Relaxed structures: Fm-3m VH2(111) on Pm-3m Sr3BiN(110)

10 cells of VH2(111) on 2 of Sr3BiN(110), with [1-21] along [001]; the film is strained by +1.7% and −0.4% in the plane and −0.4% along its normal. The learned potential PET-MAD placed the film on the substrate, for up to three pairs of terminations. DFT then relaxed up to 6 Å on each side of the interface, with the rest of the substrate held and the rest of the film rigid, and the same atoms of each slab alone.

The interface (12 Bi, 80 H, 12 N, 36 Sr and 40 V atoms), relaxed in r2SCAN+rVV10:
180
Lattice="5.2091 0 0 0 14.7337 0 0 0 46.08" pbc="T T F"
Sr 2.605 2.093 7.077
Sr 2.605 9.46 7.077
Sr 0.003 7.148 8.401
Sr 0.003 14.515 8.401
N 2.601 0.215 8.47
N 2.601 7.582 8.47
Bi 0.001 3.574 8.608
Bi 0.001 10.941 8.608
Sr 2.607 5.397 10.137
Sr 2.607 12.764 10.137
Sr 2.605 1.712 10.486
Sr 2.605 9.079 10.486
Bi 0 0 12.164
Sr 0 3.683 12.164
N 2.605 3.683 12.164
Bi 0 7.367 12.164
Sr 0 11.05 12.164
N 2.605 11.05 12.164
Sr 2.605 1.842 14.005
Sr 2.605 5.525 14.005
Sr 2.605 9.209 14.005
Sr 2.605 12.892 14.005
Sr 0 0 15.847
N 2.605 0 15.847
Bi 0 3.683 15.847
Sr 0 7.367 15.847
N 2.605 7.367 15.847
Bi 0 11.05 15.847
Sr 2.605 1.842 17.689
Sr 2.605 5.525 17.689
Sr 2.605 9.209 17.689
Sr 2.605 12.892 17.689
Bi 0 0 19.53
Sr 0 3.683 19.53
N 2.605 3.683 19.53
Bi 0 7.367 19.53
Sr 0 11.05 19.53
N 2.605 11.05 19.53
Sr 2.605 1.842 21.372
Sr 2.605 5.525 21.372
Sr 2.605 9.209 21.372
Sr 2.605 12.892 21.372
N 2.617 0.002 23.145
Bi 0.013 3.645 23.142
N 2.619 7.364 23.147
Bi 0.009 11.013 23.133
Sr 0.011 0.028 23.209
Sr 0.013 7.404 23.217
Sr 2.627 5.382 24.905
Sr 2.619 12.735 24.898
Sr 2.636 1.773 25.236
Sr 2.629 9.14 25.261
Bi 0.038 14.635 26.647
Bi 0.05 7.26 26.664
N 2.647 3.86 26.856
N 2.631 11.229 26.853
Sr 0.041 3.398 27.309
Sr 0.019 10.772 27.35
Sr 2.647 13.287 28.236
Sr 2.669 5.872 28.259
H 1.56 3.725 30.341
H 4.204 11.093 30.349
H 1.587 0.759 30.377
H 4.18 2.235 30.376
H 4.158 5.199 30.399
H 4.143 8.117 30.403
H 1.551 9.615 30.362
H 1.613 12.547 30.449
H 4.152 14.001 30.428
H 1.591 6.64 30.463
V 3.297 0.76 31.215
V 0.701 2.239 31.193
V 3.293 3.709 31.18
V 0.688 5.158 31.219
V 0.677 8.136 31.175
V 3.29 9.616 31.181
V 0.703 11.07 31.199
V 0.696 14.043 31.2
V 3.32 6.68 31.293
V 3.355 12.518 31.279
H 5.022 0.775 31.713
H 2.422 2.243 31.705
H 5.008 3.695 31.72
H 2.419 5.177 31.749
H 5.047 6.65 31.736
H 2.401 8.152 31.729
H 5.013 9.609 31.708
H 2.419 11.07 31.735
H 5.069 12.55 31.745
H 2.428 14.008 31.751
H 0.709 2.239 32.944
H 3.317 3.709 32.939
H 0.706 8.129 32.937
H 3.311 9.601 32.941
H 3.316 0.763 32.96
H 0.712 5.182 32.966
H 3.308 6.647 33.019
H 0.714 11.076 32.954
H 3.312 12.556 33.012
H 0.715 14.021 32.957
V 5.041 0.763 33.539
V 2.436 2.236 33.534
V 5.04 3.708 33.544
V 2.426 8.131 33.545
V 5.035 9.601 33.532
V 2.432 5.168 33.561
V 5.04 6.658 33.555
V 2.438 11.07 33.551
V 5.044 12.549 33.557
V 2.432 14.033 33.56
H 1.555 0.774 34.134
H 4.164 2.236 34.129
H 1.555 3.698 34.133
H 4.166 5.178 34.137
H 1.56 6.652 34.135
H 4.16 8.133 34.134
H 1.551 9.603 34.129
H 4.168 11.072 34.136
H 1.564 12.548 34.134
H 4.166 14.027 34.137
H 5.056 0.761 35.362
H 2.452 2.234 35.362
H 5.056 3.708 35.362
H 2.452 5.181 35.362
H 5.056 6.654 35.362
H 2.452 8.128 35.362
H 5.056 9.601 35.362
H 2.452 11.075 35.362
H 5.056 12.548 35.362
H 2.452 14.021 35.362
V 1.573 0.762 35.943
V 4.177 2.236 35.943
V 1.573 3.709 35.943
V 4.177 5.182 35.943
V 1.573 6.656 35.943
V 4.177 8.129 35.943
V 1.573 9.603 35.943
V 4.177 11.076 35.943
V 1.573 12.549 35.943
V 4.177 14.023 35.943
H 3.298 0.76 36.542
H 0.694 2.234 36.542
H 3.298 3.707 36.542
H 0.694 5.18 36.542
H 3.298 6.654 36.542
H 0.694 8.127 36.542
H 3.298 9.6 36.542
H 0.694 11.074 36.542
H 3.298 12.547 36.542
H 0.694 14.021 36.542
H 1.57 0.753 37.769
H 4.175 2.227 37.769
H 1.57 3.7 37.769
H 4.175 5.173 37.769
H 1.57 6.647 37.769
H 4.175 8.12 37.769
H 1.57 9.593 37.769
H 4.175 11.067 37.769
H 1.57 12.54 37.769
H 4.175 14.014 37.769
V 3.293 0.754 38.283
V 0.689 2.227 38.283
V 3.293 3.701 38.283
V 0.689 5.174 38.283
V 3.293 6.647 38.283
V 0.689 8.121 38.283
V 3.293 9.594 38.283
V 0.689 11.067 38.283
V 3.293 12.541 38.283
V 0.689 14.014 38.283
H 5.03 0.752 39.043
H 2.426 2.225 39.043
H 5.03 3.699 39.043
H 2.426 5.172 39.043
H 5.03 6.645 39.043
H 2.426 8.119 39.043
H 5.03 9.592 39.043
H 2.426 11.066 39.043
H 5.03 12.539 39.043
H 2.426 14.012 39.043

The strained slab of Fm-3m VH2(111) alone (80 H and 40 V atoms), relaxed in r2SCAN+rVV10:
120
Lattice="5.2091 0 0 0 14.7337 0 0 0 21.6" pbc="T T F"
H 1.59 0.766 6.456
H 4.194 2.239 6.456
H 1.59 3.712 6.456
H 4.194 5.186 6.456
H 1.59 6.659 6.456
H 4.194 8.133 6.456
H 1.59 9.606 6.455
H 4.194 11.079 6.456
H 1.59 12.553 6.456
H 4.194 14.026 6.456
V 3.319 0.766 7.266
V 0.715 2.239 7.266
V 3.319 3.713 7.266
V 0.715 5.186 7.266
V 3.32 6.659 7.266
V 0.715 8.133 7.266
V 3.319 9.606 7.266
V 0.715 11.079 7.266
V 3.32 12.553 7.266
V 0.715 14.026 7.266
H 5.041 0.766 7.778
H 2.437 2.239 7.777
H 5.041 3.713 7.777
H 2.437 5.186 7.777
H 5.041 6.66 7.777
H 2.437 8.133 7.777
H 5.041 9.606 7.778
H 2.437 11.08 7.778
H 5.041 12.553 7.778
H 2.437 14.026 7.777
H 3.324 0.768 9.013
H 0.72 2.241 9.013
H 3.324 3.714 9.013
H 0.72 5.188 9.013
H 3.324 6.661 9.013
H 0.72 8.134 9.013
H 3.324 9.608 9.013
H 0.72 11.081 9.013
H 3.324 12.555 9.013
H 0.72 14.028 9.013
V 5.048 0.768 9.602
V 2.443 2.241 9.602
V 5.048 3.715 9.602
V 2.443 5.188 9.602
V 5.048 6.661 9.602
V 2.443 8.135 9.602
V 5.048 9.608 9.602
V 2.443 11.081 9.602
V 5.048 12.555 9.602
V 2.443 14.028 9.602
H 1.566 0.768 10.186
H 4.171 2.242 10.186
H 1.566 3.715 10.186
H 4.171 5.188 10.186
H 1.566 6.662 10.186
H 4.171 8.135 10.186
H 1.566 9.608 10.186
H 4.171 11.082 10.186
H 1.566 12.555 10.186
H 4.171 14.028 10.186
H 5.061 0.768 11.413
H 2.457 2.241 11.413
H 5.061 3.715 11.413
H 2.457 5.188 11.413
H 5.061 6.662 11.413
H 2.457 8.135 11.413
H 5.061 9.608 11.413
H 2.457 11.082 11.413
H 5.061 12.555 11.413
H 2.457 14.028 11.413
V 1.578 0.769 11.994
V 4.182 2.243 11.994
V 1.578 3.716 11.994
V 4.182 5.189 11.994
V 1.578 6.663 11.994
V 4.182 8.136 11.994
V 1.578 9.61 11.994
V 4.182 11.083 11.994
V 1.578 12.556 11.994
V 4.182 14.03 11.994
H 3.304 0.767 12.593
H 0.699 2.241 12.593
H 3.304 3.714 12.593
H 0.699 5.187 12.593
H 3.304 6.661 12.593
H 0.699 8.134 12.593
H 3.304 9.607 12.593
H 0.699 11.081 12.593
H 3.304 12.554 12.593
H 0.699 14.028 12.593
H 1.575 0.76 13.82
H 4.18 2.234 13.82
H 1.575 3.707 13.82
H 4.18 5.18 13.82
H 1.575 6.654 13.82
H 4.18 8.127 13.82
H 1.575 9.601 13.82
H 4.18 11.074 13.82
H 1.575 12.547 13.82
H 4.18 14.021 13.82
V 3.299 0.761 14.335
V 0.694 2.234 14.335
V 3.299 3.708 14.335
V 0.694 5.181 14.335
V 3.299 6.654 14.335
V 0.694 8.128 14.335
V 3.299 9.601 14.335
V 0.694 11.074 14.335
V 3.299 12.548 14.335
V 0.694 14.021 14.335
H 5.036 0.759 15.094
H 2.431 2.232 15.094
H 5.036 3.706 15.094
H 2.431 5.179 15.094
H 5.036 6.652 15.094
H 2.431 8.126 15.094
H 5.036 9.599 15.094
H 2.431 11.073 15.094
H 5.036 12.546 15.094
H 2.431 14.019 15.094
